Relaxed point defects in Au2HfMgO4 (P2/m)

Each is one defect in a periodic cell, named by the atoms that it adds and removes. Nearby atoms may have rearranged, and its site needn't be the most stable one. Unless it was free, the lattice is the bulk crystal's, which may come from another functional.

N in place of one O atom (Au16Hf8Mg8NO31, atomic moments summing to 1 μB), loosely relaxed in HSE06:
64
Lattice="-3.6524 6.4539 -6.1333 -3.6524 -6.4539 -6.1333 -10.9613 0 0.0004" pbc="T T T"
Au -12.791 0.009 -12.247
N -7.345 0.028 -10.3
O -15.481 -1.623 -10.216
O -10.048 -1.627 -10.206
O -12.834 0.015 -10.202
O -15.469 1.635 -10.207
O -10.039 1.642 -10.196
Hf -8.188 -1.571 -9.311
Mg -10.953 -3.215 -9.182
Mg -5.485 -3.225 -9.188
Hf -13.704 -1.61 -9.189
Mg -10.95 0.003 -9.185
Mg -5.498 0.01 -9.222
Hf -13.707 1.622 -9.163
Hf -8.191 1.573 -9.239
Mg -10.954 3.233 -9.184
Mg -5.487 3.235 -9.188
O -14.571 -3.233 -8.177
O -9.108 -3.225 -8.173
O -11.918 -1.605 -8.18
O -6.442 -1.631 -8.184
O -14.584 -0.003 -8.176
O -9.076 -0.013 -8.195
O -11.905 1.617 -8.173
O -6.425 1.639 -8.161
O -14.572 3.252 -8.178
O -9.104 3.26 -8.181
Au -9.126 0.001 -6.152
Au -3.672 -6.439 -6.141
Au -11.895 -4.836 -6.128
Au -6.36 -4.831 -6.109
Au -9.128 -3.232 -6.131
Au -3.649 -3.226 -6.127
Au -11.88 -1.605 -6.131
Au -6.401 -1.609 -6.139
Au -3.674 0.013 -6.115
Au -11.883 1.626 -6.124
Au -6.392 1.628 -6.115
Au -3.656 3.234 -6.127
Au -9.141 3.256 -6.137
Au -6.38 4.848 -6.125
Au -11.914 4.861 -6.133
O -9.174 -3.236 -4.077
O -3.686 -3.198 -4.08
O -11.855 -1.607 -4.079
O -6.366 -1.599 -4.081
O -9.173 0.013 -4.096
O -3.71 0.027 -4.058
O -11.847 1.623 -4.074
O -6.346 1.61 -4.062
O -9.177 3.24 -4.082
O -3.687 3.188 -4.08
Hf -10.05 -1.608 -3.109
Hf -4.57 -1.617 -3.068
Mg -7.309 0.006 -3.07
Mg -1.836 0.008 -3.071
Hf -10.049 1.621 -3.082
Hf -4.582 1.634 -2.994
O -8.278 -1.601 -2.054
O -10.917 -0.002 -2.076
O -8.27 1.614 -2.053
O -2.775 -1.598 -2.046
O -5.456 -0.009 -2.024
O -2.757 1.61 -2.028

N in place of one O atom (Au16Hf8Mg8NO31, charge -1), relaxed in HSE06:
64
Lattice="-3.6524 6.4539 -6.1333 -3.6524 -6.4539 -6.1333 -10.9613 0 0.0004" pbc="T T T"
Au -12.795 0.001 -12.248
N -7.337 0.009 -10.291
O -15.472 -1.63 -10.206
O -10.053 -1.628 -10.197
O -12.83 0.005 -10.193
O -15.469 1.633 -10.206
O -10.05 1.635 -10.196
Hf -8.18 -1.559 -9.309
Hf -8.181 1.564 -9.297
Mg -10.947 -3.221 -9.187
Mg -5.485 -3.229 -9.188
Hf -13.703 -1.615 -9.187
Mg -10.946 0.002 -9.184
Mg -5.502 0.003 -9.22
Hf -13.703 1.617 -9.181
Mg -10.947 3.224 -9.187
Mg -5.485 3.232 -9.188
O -14.569 -3.239 -8.184
O -9.105 -3.233 -8.18
O -11.915 -1.613 -8.179
O -6.435 -1.641 -8.181
O -14.584 -0.002 -8.178
O -9.078 -0.003 -8.198
O -11.913 1.612 -8.177
O -6.431 1.643 -8.178
O -14.57 3.239 -8.186
O -9.104 3.237 -8.18
Au -9.12 -0.003 -6.156
Au -11.873 -4.839 -6.133
Au -6.402 -4.839 -6.12
Au -14.611 -3.22 -6.13
Au -9.133 -3.226 -6.136
Au -11.877 -1.614 -6.127
Au -6.397 -1.623 -6.133
Au -3.672 0.001 -6.115
Au -11.875 1.617 -6.125
Au -6.393 1.624 -6.13
Au -9.131 3.232 -6.136
Au -3.652 3.221 -6.132
Au -11.872 4.839 -6.135
Au -6.401 4.841 -6.122
O -9.171 -3.231 -4.077
O -3.682 -3.184 -4.081
O -11.845 -1.614 -4.074
O -6.352 -1.604 -4.073
O -9.167 0.005 -4.098
O -3.708 0.006 -4.059
O -11.845 1.62 -4.071
O -6.351 1.61 -4.07
O -9.172 3.235 -4.077
O -3.684 3.189 -4.081
Hf -10.045 -1.609 -3.085
Mg -7.303 0.002 -3.08
Mg -1.834 0.002 -3.068
Hf -10.047 1.612 -3.077
Hf -4.576 -1.628 -3.029
Hf -4.577 1.63 -3.019
O -8.262 -1.609 -2.065
O -10.913 -0.003 -2.091
O -8.26 1.61 -2.063
O -2.766 -1.602 -2.048
O -5.458 -0.003 -2.036
O -2.765 1.602 -2.047
Au -10.956 0 -0.014

N in place of one O atom (Au16Hf8Mg8NO31, charge +1), loosely relaxed in HSE06:
64
Lattice="-3.6524 6.4539 -6.1333 -3.6524 -6.4539 -6.1333 -10.9613 0 0.0004" pbc="T T T"
Au -12.789 0.006 -12.237
N -7.342 0.007 -10.295
O -15.473 -1.635 -10.207
O -10.032 -1.637 -10.192
O -12.826 0.003 -10.203
O -15.476 1.63 -10.208
O -10.041 1.638 -10.199
Hf -8.192 -1.576 -9.264
Hf -8.189 1.578 -9.262
Mg -10.949 -3.224 -9.171
Mg -5.482 -3.231 -9.178
Hf -13.701 -1.614 -9.166
Mg -10.943 -0.001 -9.168
Mg -5.493 0.002 -9.21
Hf -13.704 1.615 -9.175
Mg -10.95 3.227 -9.172
Mg -5.481 3.232 -9.179
O -14.563 -3.246 -8.157
O -9.098 -3.248 -8.16
O -11.911 -1.606 -8.164
O -6.429 -1.632 -8.157
O -14.579 -0.001 -8.17
O -9.067 0.001 -8.183
O -11.908 1.614 -8.16
O -6.436 1.636 -8.153
O -14.567 3.235 -8.161
O -9.101 3.241 -8.164
Au -11.893 -4.858 -6.124
Au -6.347 -4.827 -6.108
Au -14.591 -3.236 -6.114
Au -9.109 -3.242 -6.121
Au -11.867 -1.629 -6.12
Au -6.374 -1.603 -6.12
Au -9.126 -0.002 -6.143
Au -3.663 -0.002 -6.11
Au -11.899 1.609 -6.119
Au -6.386 1.62 -6.116
Au -9.14 3.237 -6.126
Au -3.664 3.226 -6.117
Au -11.916 4.833 -6.119
Au -6.375 4.842 -6.108
Au -3.666 6.449 -6.129
O -9.17 -3.234 -4.07
O -3.682 -3.19 -4.078
O -11.845 -1.611 -4.074
O -6.35 -1.607 -4.071
O -9.174 -0.002 -4.087
O -3.714 0.006 -4.055
O -11.848 1.618 -4.075
O -6.353 1.604 -4.069
O -9.175 3.241 -4.074
O -3.686 3.198 -4.076
Hf -10.05 -1.617 -3.082
Mg -7.308 -0.002 -3.062
Mg -1.837 0.001 -3.067
Hf -10.044 1.614 -3.086
Hf -4.565 -1.618 -3.017
Hf -4.572 1.624 -3.022
O -10.919 0 -2.061
O -8.27 -1.608 -2.034
O -2.76 -1.606 -2.027
O -5.454 -0.002 -2.004
O -8.272 1.606 -2.043
O -2.761 1.608 -2.021
